Relaxed structures from a DFT study of H on N's site in Al7BN8 (Cm)

They can include metastable forms and reference structures, such as a clean host or a free molecule. Learned potentials proposed many of the starting structures, and made any amorphous part.

A periodic cell (Al42B6HN47), relaxed in r2SCAN:
96
Lattice="9.7657 0 0.0055 4.8829 -9.1373 0.0027 -0.0177 0 -10.5579" pbc="T T T"
Al 5.005 -6.109 -10.514
Al 9.732 -6.082 -10.545
N 12.892 -6.083 -10.527
Al 4.847 -3.056 -10.547
N 8.009 -3.056 -10.53
Al 9.887 -3.028 -10.51
N 3.108 -0.001 -10.519
Al 4.983 0 -10.529
Al 9.746 -0.001 -10.532
N 10.362 -7.582 -9.652
Al 12.222 -7.569 -9.665
N 5.477 -1.555 -9.655
Al 7.337 -1.571 -9.669
N 5.481 -7.662 -9.572
Al 7.378 -7.653 -9.602
Al 2.475 -4.597 -9.636
N 5.476 -4.551 -9.623
N 10.359 -4.586 -9.621
Al 7.358 -4.542 -9.634
Al 2.495 -1.486 -9.603
N 10.363 -1.475 -9.568
Al 5.035 -1.531 -7.851
Al 4.786 -7.658 -7.835
N 8.029 -7.727 -7.795
Al 9.921 -7.606 -7.848
N 12.679 -7.417 -7.808
N 3.01 -4.676 -7.788
Al 4.928 -4.621 -7.846
N 7.896 -4.464 -7.787
Al 9.813 -4.515 -7.843
N 7.792 -1.727 -7.814
Al 9.663 -1.481 -7.831
N 3.144 -1.408 -7.794
H 6.421 -9.123 -7.038
B 7.628 -9.136 -6.994
N 5.522 -6.175 -7.001
Al 7.381 -6.131 -6.983
B 12.171 -6.054 -6.995
N 10.566 -6.034 -6.99
N 5.679 -3.102 -6.991
B 7.288 -3.085 -7
Al 2.497 -3.007 -6.983
N 10.405 -2.961 -6.996
N 5.59 0 -6.986
Al 7.444 -0.002 -6.976
N 12.733 -6.083 -5.379
N 7.849 -3.056 -5.382
N 3.081 -0.001 -5.374
Al 4.865 -6.11 -5.277
Al 9.747 -3.028 -5.273
Al 4.955 0 -5.259
Al 9.748 -0.002 -5.296
N 7.994 -6.098 -5.248
Al 9.866 -6.074 -5.242
Al 4.983 -3.065 -5.244
N 3.111 -3.041 -5.249
N 7.905 -0.001 -5.186
N 5.486 -7.634 -4.393
Al 7.384 -7.607 -4.375
Al 7.361 -4.612 -4.359
Al 2.478 -4.528 -4.361
Al 2.501 -1.532 -4.377
N 10.37 -1.505 -4.39
N 10.362 -7.609 -4.332
Al 12.224 -7.62 -4.334
N 5.478 -4.616 -4.348
N 10.36 -4.522 -4.346
N 5.479 -1.528 -4.334
Al 7.341 -1.52 -4.336
Al 4.948 -7.64 -2.587
Al 9.822 -7.597 -2.56
Al 4.943 -4.567 -2.568
Al 9.825 -4.57 -2.566
Al 4.939 -1.54 -2.562
Al 9.832 -1.498 -2.584
N 12.797 -7.734 -2.503
N 7.905 -7.496 -2.514
N 7.907 -4.705 -2.512
N 3.025 -4.436 -2.514
N 3.021 -1.644 -2.516
N 7.916 -1.407 -2.506
N 5.695 -6.108 -1.729
B 7.326 -6.103 -1.712
N 10.416 -6.081 -1.702
Al 12.26 -6.083 -1.689
N 5.533 -3.056 -1.704
Al 7.377 -3.058 -1.692
B 2.442 -3.038 -1.714
N 10.578 -3.028 -1.726
N 0.651 0 -1.702
Al 2.491 -0.001 -1.685
N 5.7 0.001 -1.731
B 7.332 -0.001 -1.712
N 7.849 -6.101 -0.108
N 2.965 -3.039 -0.11
N 7.865 -0.002 -0.107

A periodic cell (Al42B6HN47, charge -2), relaxed in r2SCAN:
96
Lattice="9.7657 0 0.0055 4.8829 -9.1373 0.0027 -0.0177 0 -10.5579" pbc="T T T"
Al 4.886 -3.044 -10.551
Al 5.033 0.001 -10.551
Al 5.013 -6.11 -10.519
Al 9.769 -6.093 -10.548
N 12.901 -6.12 -10.517
N 8.018 -3.016 -10.521
Al 9.895 -3.026 -10.516
N 3.145 0 -10.535
Al 9.694 0 -10.457
N 10.41 -7.59 -9.667
N 5.525 -1.546 -9.67
Al 12.307 -7.689 -9.596
N 5.532 -7.627 -9.596
Al 7.406 -7.645 -9.621
Al 2.489 -4.616 -9.639
N 10.369 -4.587 -9.629
N 5.487 -4.549 -9.632
Al 7.372 -4.521 -9.635
Al 2.523 -1.493 -9.623
N 10.415 -1.509 -9.591
Al 7.422 -1.448 -9.6
Al 4.711 -7.746 -7.88
Al 9.979 -7.586 -7.862
Al 4.92 -4.651 -7.852
Al 5.097 -1.55 -7.864
Al 9.589 -1.391 -7.878
N 8.076 -7.726 -7.82
N 3.009 -4.616 -7.796
N 7.894 -4.521 -7.792
Al 9.804 -4.484 -7.849
N 3.194 -1.411 -7.821
N 12.641 -7.254 -7.73
N 7.754 -1.887 -7.737
H 6.447 -9.133 -7.178
B 2.766 0.001 -7.08
Al 7.508 -0.001 -7.113
N 10.499 -9.136 -7.015
N 5.508 -6.223 -7.024
Al 7.369 -6.168 -7.001
N 10.545 -5.986 -6.983
B 12.167 -5.993 -6.978
N 5.66 -3.15 -6.983
B 7.283 -3.147 -6.982
Al 2.484 -2.97 -7.004
N 10.39 -2.913 -7.02
N 12.727 -6.043 -5.359
N 7.843 -3.094 -5.363
N 3.069 0 -5.411
Al 4.858 -6.132 -5.295
N 7.972 -6.106 -5.252
Al 9.844 -6.056 -5.254
Al 4.96 -3.081 -5.255
N 3.088 -3.031 -5.255
Al 9.739 -3.005 -5.292
Al 4.962 0.001 -5.302
Al 9.714 0.001 -5.333
N 7.862 0 -5.236
N 5.48 -7.639 -4.381
Al 7.368 -7.619 -4.389
N 10.345 -7.6 -4.364
Al 12.214 -7.613 -4.386
N 5.467 -4.627 -4.351
Al 7.351 -4.62 -4.353
Al 2.468 -4.517 -4.355
Al 2.484 -1.518 -4.393
N 5.462 -1.536 -4.366
Al 7.331 -1.525 -4.389
N 10.363 -1.497 -4.379
N 10.35 -4.509 -4.349
N 12.793 -7.718 -2.57
Al 4.942 -7.649 -2.585
Al 9.816 -7.595 -2.589
Al 4.942 -4.57 -2.571
Al 9.824 -4.566 -2.568
Al 4.933 -1.54 -2.592
Al 9.826 -1.488 -2.584
N 7.912 -1.421 -2.572
N 7.901 -7.498 -2.525
N 7.906 -4.701 -2.508
N 3.024 -4.437 -2.511
N 3.017 -1.641 -2.529
N 10.559 -9.136 -1.785
B 7.334 0 -1.787
N 5.702 -6.104 -1.735
B 7.337 -6.095 -1.712
N 10.424 -6.085 -1.721
Al 12.271 -6.109 -1.686
N 5.54 -3.05 -1.723
B 2.454 -3.044 -1.715
Al 7.387 -3.029 -1.688
N 10.584 -3.031 -1.732
N 0.639 0.001 -1.672
Al 2.48 -0.001 -1.682
N 7.84 0 -0.311
N 7.882 -6.087 -0.124
N 2.998 -3.05 -0.126

A periodic cell (Al42B6HN47, charge -1, atomic moments summing to 0.4 μB), relaxed in r2SCAN:
96
Lattice="9.7657 0 0.0055 4.8829 -9.1373 0.0027 -0.0177 0 -10.5579" pbc="T T T"
Al 9.887 -9.136 -10.542
Al 5.014 -6.103 -10.527
N 12.9 -6.086 -10.535
N 8.017 -3.051 -10.539
Al 9.897 -3.034 -10.526
N 3.127 0 -10.535
Al 9.735 0.001 -10.486
N 10.388 -7.584 -9.669
N 5.502 -1.552 -9.672
Al 7.374 -1.547 -9.654
N 5.513 -7.63 -9.599
Al 7.392 -7.646 -9.623
Al 12.26 -7.591 -9.649
Al 2.483 -4.597 -9.644
N 10.366 -4.588 -9.632
N 5.483 -4.547 -9.634
Al 7.366 -4.541 -9.642
Al 2.51 -1.492 -9.625
N 10.395 -1.507 -9.598
Al 4.759 -7.742 -7.861
Al 9.95 -7.597 -7.863
Al 4.925 -4.642 -7.855
Al 9.81 -4.493 -7.852
Al 5.068 -1.538 -7.865
Al 9.637 -1.397 -7.864
N 8.057 -7.725 -7.82
N 12.66 -7.343 -7.782
N 3.01 -4.649 -7.8
N 7.896 -4.489 -7.798
N 7.773 -1.799 -7.79
N 3.175 -1.411 -7.822
H 6.427 -9.132 -7.151
B 2.754 0 -7.06
N 10.5 -9.136 -7.007
N 5.513 -6.211 -7.024
Al 7.374 -6.151 -7.002
N 10.556 -6.011 -6.997
B 12.169 -6.036 -7.004
N 5.67 -3.124 -6.997
B 7.284 -3.104 -7.008
Al 2.489 -2.986 -7.004
N 10.395 -2.922 -7.021
Al 7.496 -0.001 -7.019
N 12.729 -6.07 -5.379
N 7.846 -3.068 -5.383
N 3.069 0 -5.414
Al 14.617 -9.135 -5.294
Al 4.862 -6.129 -5.295
N 7.983 -6.101 -5.26
Al 9.856 -6.065 -5.257
Al 4.973 -3.071 -5.258
N 3.1 -3.035 -5.263
Al 9.744 -3.007 -5.292
Al 4.958 0.001 -5.29
N 7.883 0 -5.19
N 5.485 -7.631 -4.375
Al 7.375 -7.613 -4.391
N 10.353 -7.605 -4.353
Al 12.219 -7.614 -4.351
N 5.473 -4.622 -4.365
Al 7.357 -4.613 -4.37
Al 2.474 -4.524 -4.372
N 10.356 -4.514 -4.363
Al 2.491 -1.525 -4.394
N 5.47 -1.53 -4.355
Al 7.337 -1.524 -4.353
N 10.367 -1.503 -4.375
Al 4.947 -7.642 -2.582
Al 9.82 -7.597 -2.58
Al 4.946 -4.568 -2.584
Al 9.828 -4.569 -2.582
Al 4.937 -1.539 -2.582
Al 9.832 -1.493 -2.58
N 12.797 -7.728 -2.523
N 7.905 -7.497 -2.528
N 7.91 -4.706 -2.524
N 3.028 -4.433 -2.526
N 3.021 -1.641 -2.531
N 7.916 -1.412 -2.526
N 10.574 -9.136 -1.754
N 5.526 -9.136 -1.68
N 5.701 -6.1 -1.74
B 7.333 -6.098 -1.724
N 10.422 -6.082 -1.72
Al 12.266 -6.087 -1.699
N 5.538 -3.054 -1.723
Al 7.382 -3.052 -1.703
B 2.45 -3.041 -1.727
N 10.583 -3.035 -1.739
Al 2.485 0 -1.692
B 7.334 0 -1.727
N 7.855 -0.001 -0.177
N 7.87 -6.094 -0.127
N 2.986 -3.044 -0.13
Al 9.768 -6.085 0.001
Al 4.884 -3.052 -0.001

A periodic cell (Al42B6HN47, charge +1, atomic moments summing to 0.5 μB), relaxed in r2SCAN:
96
Lattice="9.7657 0 0.0055 4.8829 -9.1373 0.0027 -0.0177 0 -10.5579" pbc="T T T"
Al 4.848 -3.055 -10.551
Al 5.003 -6.095 -10.532
Al 9.732 -6.083 -10.549
N 12.891 -6.09 -10.524
N 8.008 -3.048 -10.527
Al 9.886 -3.042 -10.528
N 3.109 -0.001 -10.523
Al 4.983 0 -10.532
Al 9.738 0 -10.548
Al 12.214 -7.576 -9.671
Al 7.329 -1.563 -9.674
N 5.484 -7.658 -9.598
Al 7.378 -7.653 -9.618
N 10.35 -7.584 -9.638
Al 2.476 -4.601 -9.639
N 10.359 -4.588 -9.621
N 5.476 -4.549 -9.624
Al 7.359 -4.539 -9.637
N 5.466 -1.553 -9.641
Al 2.495 -1.486 -9.62
N 10.366 -1.479 -9.594
Al 4.802 -7.542 -7.9
Al 9.681 -1.596 -7.896
N 7.971 -7.753 -7.777
Al 9.883 -7.612 -7.846
N 12.711 -7.451 -7.805
N 3.015 -4.684 -7.787
Al 4.933 -4.593 -7.849
N 7.899 -4.456 -7.785
Al 9.817 -4.544 -7.846
N 7.824 -1.692 -7.81
Al 5 -1.524 -7.848
N 3.087 -1.385 -7.778
H 6.242 -9.13 -6.971
N 5.526 -6.142 -6.991
Al 7.381 -6.114 -6.972
N 10.571 -6.058 -6.994
B 12.18 -6.058 -6.982
N 5.684 -3.078 -6.996
B 7.297 -3.081 -6.986
Al 2.497 -3.024 -6.974
N 10.408 -2.995 -6.988
B 2.714 0.001 -6.979
N 5.56 0.001 -6.984
Al 7.398 -0.002 -6.982
N 12.736 -6.089 -5.385
N 7.853 -3.051 -5.389
N 3.043 -0.001 -5.389
Al 4.865 -6.093 -5.268
Al 9.748 -3.046 -5.264
Al 4.931 0 -5.256
N 8.004 -6.094 -5.246
Al 9.878 -6.082 -5.239
Al 4.995 -3.056 -5.241
N 3.121 -3.044 -5.249
Al 0.033 -0.001 -5.196
N 7.964 -0.001 -5.228
N 5.5 -7.609 -4.381
Al 7.394 -7.591 -4.362
Al 7.367 -4.608 -4.354
Al 2.485 -4.532 -4.357
Al 2.511 -1.548 -4.364
N 10.383 -1.529 -4.377
N 10.369 -7.624 -4.336
Al 12.234 -7.626 -4.343
N 5.486 -4.605 -4.347
N 10.369 -4.533 -4.344
N 5.486 -1.513 -4.339
Al 7.352 -1.514 -4.346
Al 4.953 -7.629 -2.574
Al 9.832 -7.599 -2.558
Al 4.949 -4.56 -2.566
Al 9.831 -4.577 -2.564
Al 4.949 -1.538 -2.561
Al 9.836 -1.508 -2.571
N 12.803 -7.739 -2.514
N 7.914 -7.494 -2.513
N 7.914 -4.702 -2.512
N 3.032 -4.438 -2.514
N 3.03 -1.645 -2.515
N 7.921 -1.402 -2.516
N 5.705 -6.101 -1.733
B 7.335 -6.098 -1.715
N 10.424 -6.085 -1.701
Al 12.266 -6.086 -1.692
N 5.541 -3.051 -1.702
Al 7.382 -3.054 -1.695
B 2.452 -3.042 -1.717
N 10.588 -3.035 -1.729
N 0.655 0 -1.709
Al 2.496 -0.001 -1.692
N 5.704 0.001 -1.729
B 7.332 -0.001 -1.719
N 7.85 -6.098 -0.104
N 2.966 -3.041 -0.106
N 7.86 -0.002 -0.112

A periodic cell (Al42B6HN47, charge +1, atomic moments summing to 0.4 μB), relaxed in r2SCAN:
96
Lattice="9.7657 0 0.0055 4.8829 -9.1373 0.0027 -0.0177 0 -10.5579" pbc="T T T"
Al 5.012 -6.089 -10.538
N 12.898 -6.085 -10.537
N 8.014 -3.055 -10.541
Al 9.894 -3.051 -10.539
N 3.128 -0.001 -10.534
Al 4.997 0.001 -10.546
Al 9.746 -0.001 -10.528
Al 12.223 -7.57 -9.679
N 5.468 -1.554 -9.653
Al 7.336 -1.571 -9.684
Al 7.385 -7.658 -9.64
N 5.509 -7.637 -9.626
N 10.354 -7.583 -9.649
Al 2.48 -4.597 -9.646
N 10.364 -4.59 -9.626
N 5.481 -4.547 -9.627
Al 7.363 -4.543 -9.643
Al 2.502 -1.483 -9.643
N 10.391 -1.503 -9.627
Al 4.779 -7.633 -7.933
Al 9.928 -7.593 -7.855
Al 4.928 -4.622 -7.854
Al 9.812 -4.515 -7.853
Al 5.045 -1.544 -7.859
Al 9.654 -1.51 -7.939
N 7.975 -7.8 -7.767
N 12.687 -7.406 -7.804
N 3.009 -4.657 -7.794
N 7.895 -4.484 -7.793
N 7.796 -1.739 -7.811
N 3.091 -1.34 -7.769
N 5.511 -6.195 -7.017
Al 7.366 -6.136 -6.976
N 10.562 -6.033 -6.999
B 12.18 -6.045 -6.994
N 5.676 -3.104 -7
B 7.295 -3.097 -6.998
Al 2.482 -3.003 -6.979
N 10.393 -2.939 -7.015
B 2.977 0 -6.991
N 5.573 0.001 -6.994
Al 7.43 -0.003 -7.024
H 5.557 -9.119 -6.737
N 12.738 -6.08 -5.398
N 7.855 -3.06 -5.402
N 3.053 0 -5.438
Al 4.87 -6.108 -5.282
N 8.008 -6.098 -5.257
Al 4.998 -3.065 -5.251
N 3.124 -3.04 -5.26
Al 9.752 -3.029 -5.28
Al 4.969 0 -5.255
N 8.009 -0.001 -5.263
Al 9.881 -6.073 -5.249
Al 4.963 -9.134 -5.137
Al 7.398 -7.581 -4.364
N 10.385 -7.621 -4.351
Al 12.259 -7.627 -4.365
N 5.49 -4.613 -4.363
Al 7.372 -4.609 -4.363
Al 2.489 -4.531 -4.367
N 10.373 -4.524 -4.362
Al 2.515 -1.557 -4.368
N 5.502 -1.516 -4.354
Al 7.376 -1.513 -4.367
N 5.514 -7.592 -4.343
N 10.397 -1.542 -4.345
Al 4.96 -7.623 -2.555
Al 9.845 -7.601 -2.569
Al 4.957 -4.562 -2.581
Al 9.839 -4.576 -2.58
Al 4.961 -1.536 -2.571
Al 9.844 -1.513 -2.555
N 12.809 -7.739 -2.525
N 7.928 -7.499 -2.523
N 7.922 -4.707 -2.521
N 3.04 -4.433 -2.524
N 3.044 -1.641 -2.527
N 7.928 -1.401 -2.528
N 5.714 -6.091 -1.734
B 7.34 -6.092 -1.72
N 10.431 -6.084 -1.714
Al 12.272 -6.084 -1.706
N 5.547 -3.052 -1.716
Al 7.389 -3.056 -1.709
B 2.457 -3.049 -1.725
N 10.597 -3.045 -1.735
N 0.661 0 -1.7
Al 2.503 -0.001 -1.698
N 5.715 0.001 -1.742
B 7.342 -0.001 -1.723
N 7.867 -6.098 -0.111
N 2.983 -3.043 -0.115
N 7.862 -0.002 -0.123
Al 9.761 -6.078 -0.002
Al 4.876 -3.06 -0.004

A periodic cell (Al42B6HN47, charge -2), relaxed in r2SCAN:
96
Lattice="9.7657 0 0.0055 4.8829 -9.1373 0.0027 -0.0177 0 -10.5579" pbc="T T T"
N 7.974 -9.133 -10.505
Al 14.625 -9.132 -10.54
Al 5.009 -6.11 -10.533
N 7.993 -3.066 -10.517
Al 9.872 -3.013 -10.511
Al 4.966 -0.017 -10.53
N 10.361 -7.592 -9.673
Al 12.226 -7.575 -9.734
Al 2.484 -4.593 -9.701
N 5.487 -7.656 -9.571
Al 7.383 -7.643 -9.598
N 5.482 -4.56 -9.62
Al 7.361 -4.557 -9.631
N 10.363 -4.579 -9.644
N 5.467 -1.567 -9.641
Al 7.329 -1.585 -9.644
Al 2.487 -1.476 -9.579
N 10.356 -1.466 -9.557
Al 9.923 -7.607 -7.866
N 12.672 -7.43 -7.886
N 3.01 -4.653 -7.862
Al 9.816 -4.515 -7.864
N 8.027 -7.73 -7.787
Al 4.772 -7.635 -7.843
Al 4.922 -4.629 -7.844
N 7.897 -4.469 -7.785
N 7.794 -1.733 -7.796
Al 5.034 -1.53 -7.838
Al 9.661 -1.472 -7.821
N 3.143 -1.408 -7.769
B 12.177 -6.053 -7.066
H 6.431 -9.12 -6.969
N 10.484 -9.131 -6.987
Al 12.341 -9.113 -6.966
N 5.515 -6.174 -6.975
Al 7.375 -6.133 -6.96
N 10.548 -6.035 -7.038
N 5.681 -3.102 -6.989
B 7.298 -3.08 -6.989
Al 2.504 -3.035 -6.97
N 10.407 -2.964 -7.003
B 2.758 -0.004 -6.96
N 12.704 -6.078 -5.597
N 7.872 -3.048 -5.385
N 3.125 -0.009 -5.365
Al 14.636 -9.136 -5.29
Al 9.908 -6.077 -5.254
Al 9.777 -3.042 -5.265
Al 9.886 -9.121 -5.24
N 12.792 -9.096 -5.165
Al 4.805 -6.112 -5.209
N 8.022 -6.1 -5.242
N 3.116 -3.078 -5.23
Al 4.988 -3.065 -5.237
N 5.528 -7.659 -4.411
Al 7.41 -7.612 -4.363
N 5.516 -4.594 -4.362
N 10.392 -4.532 -4.35
Al 2.514 -1.548 -4.368
N 10.377 -1.506 -4.394
N 10.406 -7.598 -4.33
Al 12.312 -7.489 -4.254
Al 2.553 -4.652 -4.292
Al 7.383 -4.611 -4.349
N 5.493 -1.528 -4.331
Al 7.358 -1.504 -4.327
Al 4.845 -7.563 -2.624
Al 9.874 -7.608 -2.557
Al 4.851 -4.645 -2.604
Al 9.874 -4.56 -2.567
Al 4.922 -1.57 -2.559
Al 9.818 -1.474 -2.581
N 7.943 -7.482 -2.506
N 7.944 -4.719 -2.505
N 3.01 -1.574 -2.513
N 7.91 -1.482 -2.501
N 12.733 -7.96 -2.396
N 2.97 -4.226 -2.421
Al 12.353 -6.087 -1.885
N 5.513 -9.091 -1.717
Al 7.356 -9.092 -1.686
N 5.752 -6.112 -1.712
B 7.354 -6.104 -1.722
N 10.465 -6.079 -1.722
N 5.515 -3.104 -1.718
Al 7.361 -3.104 -1.693
B 2.436 -2.966 -1.7
N 10.552 -2.98 -1.708
N 5.669 -0.055 -1.712
B 7.318 -0.08 -1.688
N 7.885 -6.101 -0.09
N 12.92 -6.084 -0.05
N 2.964 -2.992 -0.075
N 7.864 -0.053 -0.066
Al 9.783 -6.083 -0.018
Al 4.86 -3.066 0.001

A periodic cell (Al105B15HN119, charge +2), relaxed in r2SCAN:
240
Lattice="9.7746 -9.1373 5.2844 -9.7746 -9.1373 -5.2844 4.8652 -9.1373 -10.5552" pbc="T T T"
Al -4.972 -16.605 -13.22
Al 0.059 -22.866 -13.142
N -1.806 -19.616 -13.052
N -1.806 -16.934 -13.052
Al 0.059 -13.684 -13.142
N 0.817 -21.339 -12.288
B -1.884 -18.275 -12.286
N 0.664 -18.275 -12.27
N -4.229 -15.264 -12.276
Al -2.378 -15.24 -12.256
N 0.817 -15.211 -12.288
N 2.972 -21.332 -10.675
N -1.86 -18.275 -10.747
N 2.972 -15.217 -10.675
N -1.925 -12.188 -10.685
Al -4.911 -15.225 -10.558
Al -0.029 -12.183 -10.562
N 3.129 -24.382 -10.53
Al 0.132 -21.333 -10.53
Al 0.076 -18.275 -10.526
N 3.125 -18.275 -10.527
N -1.75 -15.229 -10.54
Al 0.133 -15.217 -10.53
N 3.13 -12.167 -10.53
N -4.262 -16.743 -9.674
Al -2.372 -16.715 -9.66
Al 2.433 -10.687 -9.673
N 5.498 -25.935 -9.602
Al 2.486 -22.886 -9.642
N 5.487 -22.832 -9.628
N 0.618 -19.785 -9.631
Al 2.505 -19.776 -9.637
N 5.485 -19.829 -9.635
N 0.618 -16.765 -9.631
Al 2.505 -16.774 -9.637
N 5.485 -16.722 -9.635
N -4.283 -13.742 -9.647
Al -2.401 -13.736 -9.648
N 0.606 -13.67 -9.633
Al 2.486 -13.664 -9.642
N 5.486 -13.719 -9.629
N 0.573 -10.683 -9.64
N 5.499 -10.616 -9.602
Al 4.956 -22.844 -7.851
Al 0.073 -19.81 -7.851
Al 4.95 -19.786 -7.856
Al 9.828 -19.808 -7.858
Al 4.95 -16.764 -7.856
Al 0.074 -16.74 -7.851
Al 9.828 -16.742 -7.859
Al -4.822 -13.692 -7.865
Al 0.057 -13.72 -7.858
Al 4.956 -13.706 -7.852
Al 4.803 -10.808 -7.935
Al -4.821 -10.672 -7.866
Al 0.042 -10.652 -7.859
N 3.036 -22.982 -7.792
N 7.913 -22.74 -7.799
N 7.91 -19.93 -7.8
N 3.034 -19.677 -7.794
N 3.034 -16.873 -7.794
N -1.849 -16.636 -7.821
N 7.911 -16.62 -7.799
N -1.857 -13.835 -7.808
N 7.913 -13.81 -7.8
N 3.036 -13.568 -7.792
N -6.739 -10.785 -7.803
N 2.97 -10.783 -7.81
N -1.866 -10.537 -7.805
N 2.97 -7.492 -7.811
N 0.653 -21.324 -6.994
Al 2.493 -21.322 -6.978
N 5.699 -21.327 -7.01
B 7.327 -21.32 -6.991
N 10.418 -21.316 -6.988
N 0.819 -18.275 -7.016
B 2.45 -18.275 -6.993
N 5.534 -18.275 -6.995
Al 7.372 -18.275 -6.985
N 10.576 -18.275 -7.011
N -4.067 -15.231 -7.031
B -2.436 -15.226 -7.007
N 0.654 -15.226 -6.994
Al 2.494 -15.229 -6.978
N 5.699 -15.223 -7.01
B 7.327 -15.23 -6.991
N 10.418 -15.234 -6.988
B -7.319 -12.174 -7.007
N -4.235 -12.185 -7.002
Al -2.397 -12.186 -6.989
N 0.802 -12.187 -7.011
B 2.412 -12.204 -6.988
Al 7.397 -12.173 -6.972
N 5.546 -12.149 -6.992
N -4.074 -9.137 -7.025
B -2.447 -9.137 -7.009
N 0.625 -9.137 -6.996
Al 2.447 -9.137 -6.986
H 5.213 -9.138 -7.016
N 2.972 -18.275 -5.399
N 12.734 -18.275 -5.389
N -1.91 -15.234 -5.411
N 7.85 -15.225 -5.4
N -6.792 -12.173 -5.391
N 2.969 -12.176 -5.402
N -1.921 -9.137 -5.406
N 2.968 -6.098 -5.402
N 3.13 -21.325 -5.254
Al 5.004 -21.32 -5.252
Al 0.126 -18.275 -5.258
Al 4.871 -18.275 -5.279
N 7.996 -18.275 -5.258
Al 9.862 -18.275 -5.261
Al 14.627 -18.275 -5.273
Al -0.01 -15.231 -5.278
N 3.13 -15.224 -5.254
Al 5.004 -15.229 -5.252
Al 9.745 -15.229 -5.278
Al -4.887 -12.19 -5.287
N -1.759 -12.192 -5.263
Al 0.109 -12.193 -5.255
Al 4.863 -12.187 -5.274
N 8.024 -12.183 -5.256
N -6.627 -9.138 -5.261
Al -4.744 -9.138 -5.269
Al -0.029 -9.138 -5.278
N 3.077 -9.137 -5.254
Al 0.109 -6.082 -5.255
Al 4.89 -9.137 -5.136
N 0.609 -19.823 -4.358
Al 2.491 -19.83 -4.368
N 5.486 -19.773 -4.359
Al 7.365 -19.765 -4.367
Al -2.393 -16.787 -4.372
N 5.486 -16.776 -4.359
Al 7.365 -16.784 -4.367
N 0.609 -16.727 -4.358
Al 2.491 -16.719 -4.367
N 10.348 -16.73 -4.356
Al 12.208 -16.725 -4.389
N -4.272 -13.684 -4.364
Al -2.391 -13.682 -4.371
N 0.608 -13.734 -4.356
Al 2.485 -13.743 -4.361
N 5.491 -13.67 -4.363
Al 7.373 -13.676 -4.364
N -4.264 -10.689 -4.371
Al -2.379 -10.697 -4.38
N 5.512 -10.669 -4.39
Al 7.402 -10.697 -4.376
Al -7.25 -10.616 -4.371
N 0.585 -10.638 -4.358
Al 2.45 -10.643 -4.358
Al -7.25 -7.659 -4.371
N -4.265 -7.586 -4.371
Al -2.38 -7.577 -4.381
N 0.585 -7.637 -4.359
Al 2.45 -7.631 -4.358
N 0.608 -4.541 -4.356
Al 2.485 -4.531 -4.361
N 10.38 -13.743 -4.349
Al 0.071 -16.769 -2.584
Al 9.816 -16.76 -2.575
Al 4.954 -16.739 -2.582
Al 0.075 -13.699 -2.578
Al 4.952 -13.719 -2.581
Al 9.831 -13.692 -2.574
Al -4.711 -10.674 -2.591
Al 0.067 -10.677 -2.574
Al 4.96 -10.654 -2.576
Al -4.711 -7.601 -2.591
Al 0.067 -7.598 -2.575
Al 4.96 -7.62 -2.576
Al 0.075 -4.576 -2.579
N -1.847 -16.881 -2.524
N 7.908 -16.875 -2.521
N 3.036 -16.627 -2.519
N 3.037 -13.836 -2.519
N -1.841 -13.587 -2.521
N 7.917 -13.577 -2.524
N -1.851 -10.792 -2.524
N 7.925 -10.776 -2.537
N 3.044 -10.538 -2.535
N 3.043 -7.737 -2.536
N -1.851 -7.483 -2.524
N -1.841 -4.688 -2.522
N 3.037 -4.439 -2.519
N 0.661 -18.275 -1.703
Al 2.503 -18.275 -1.707
Al -2.381 -15.233 -1.707
N 0.826 -15.238 -1.734
B 2.455 -15.239 -1.723
N 5.539 -15.226 -1.718
Al 7.378 -15.225 -1.705
N 10.576 -15.225 -1.726
B 12.187 -15.208 -1.703
B -2.416 -12.201 -1.717
N 0.662 -12.186 -1.715
Al 2.502 -12.187 -1.704
N 5.707 -12.181 -1.747
B 7.338 -12.186 -1.723
Al -2.349 -9.137 -1.702
N 0.822 -9.137 -1.741
B 2.453 -9.137 -1.722
N 5.546 -9.137 -1.728
Al 7.389 -9.137 -1.703
B -2.416 -6.074 -1.717
N 0.661 -6.089 -1.715
Al 2.502 -6.088 -1.704
Al -2.381 -3.041 -1.707
N 0.826 -3.037 -1.734
N 2.983 -15.24 -0.106
N 7.864 -12.178 -0.127
N 2.982 -9.138 -0.131
Al 0.142 -15.231 0.012
Al 4.887 -15.223 -0.002
N 8.015 -15.219 0.021
Al 0.006 -12.19 0.003
N 3.14 -12.186 0.02
Al 5.019 -12.181 0.019
Al 9.764 -12.181 0.006
Al 0.144 -9.138 0.024
Al 4.883 -9.138 -0.005
N 8.023 -9.137 0.021
Al 0.006 -6.086 0.003
N 3.14 -6.09 0.02
Al 5.019 -6.095 0.019
Al 0.142 -3.044 0.012
Al 2.506 -13.675 0.911
N 5.502 -13.728 0.92
Al 7.383 -13.73 0.914
Al 2.502 -10.695 0.909
N 5.5 -10.633 0.917
Al 7.381 -10.625 0.912
Al 2.502 -7.581 0.91
N 5.5 -7.643 0.917
Al 2.506 -4.601 0.91
Al 9.845 -10.643 2.7
N 7.928 -10.531 2.76
B 7.339 -9.137 3.551
